Crystal record: LiBaGaBi2 (I-4m2)

LiBaGaBi2 was built from LiBaAlBi2 (I-4m2; itself a constructed crystal) by replacing Al by Ga.

How was it computed?
Structure relaxed by r2SCAN in the program VASP. Also run on that structure: PBEsol+D3(BJ) (GPAW). Relaxed separately: PBEsol (VASP).

Computing times, on virtual CPUs of a shared Intel Xeon server
Method | k-points | One run
r2SCAN (VASP) | 9×9×9 | not given
r2SCAN (GPAW) | 9×9×9 | 4.3 min on 8 CPUs
PBEsol (VASP) | 9×9×9 | not given
PBEsol+D3(BJ) (GPAW) | 9×9×9 | 4.4 min on 2 CPUs
r2SCAN+D3(BJ) (VASP) | 9×9×9 | not given
mTASK (VASP) | 9×9×9 | not given
HSE06 (VASP) | 8×8×8 | not given
One run is the wall time to compute the 5-atom cell from scratch, at fixed geometry with those k-points, plus any analysis of its bands, orbitals and charges, which differs between methods. HSE06 (VASP) takes its exact exchange from every second k-point along each axis.

The density of states is a broadened average over interpolated bands, and can be 20% or more from the value at the Fermi level itself.

Where are the atoms?
The crystal is tetragonal (I-4m2). Its primitive cell in POSCAR format:
LiBaGaBi2
1.0
0 -4.5649 0
-4.5649 0 0
2.2825 -2.2825 -7.183
Li Ga Ba Bi
1 1 1 2
Direct
0 0 0
0.5 0.5 0
0.25 0.25 0.5
0.6215 0.8785 0.7569
0.8785 0.6215 0.2431

What does the calculation predict?
Property | r2SCAN | PBEsol | PBEsol+D3(BJ)
Formation energy (eV/atom) | −0.671 | −0.575 | n/a
Volume per atom (Å³) | 29.94 | 29.05 | n/a
Density of states at E_F (states/eV per atom) | 0.08 | 0.18 | 0.14

It has no band gap in r2SCAN, and the states at the Fermi level are mainly Bi p and Ga s. It has none in HSE06 either. The machine-learned potential PET-OMat-S has no result, as it relaxes the crystal to another structure.